Relaxed crystal structures

CaPtSi3 (I4mm), relaxed in PBEsol:
{"group": "I4mm", "cell": {"a": 4.214, "c": 9.783}, "sites": [["Ca", "2a", 0, 0, 0], ["Pt", "2a", 0, 0, 0.358], ["Si", "2a", 0, 0, 0.5995], ["Si", "4b", 0, 0.5, 0.2401]]}
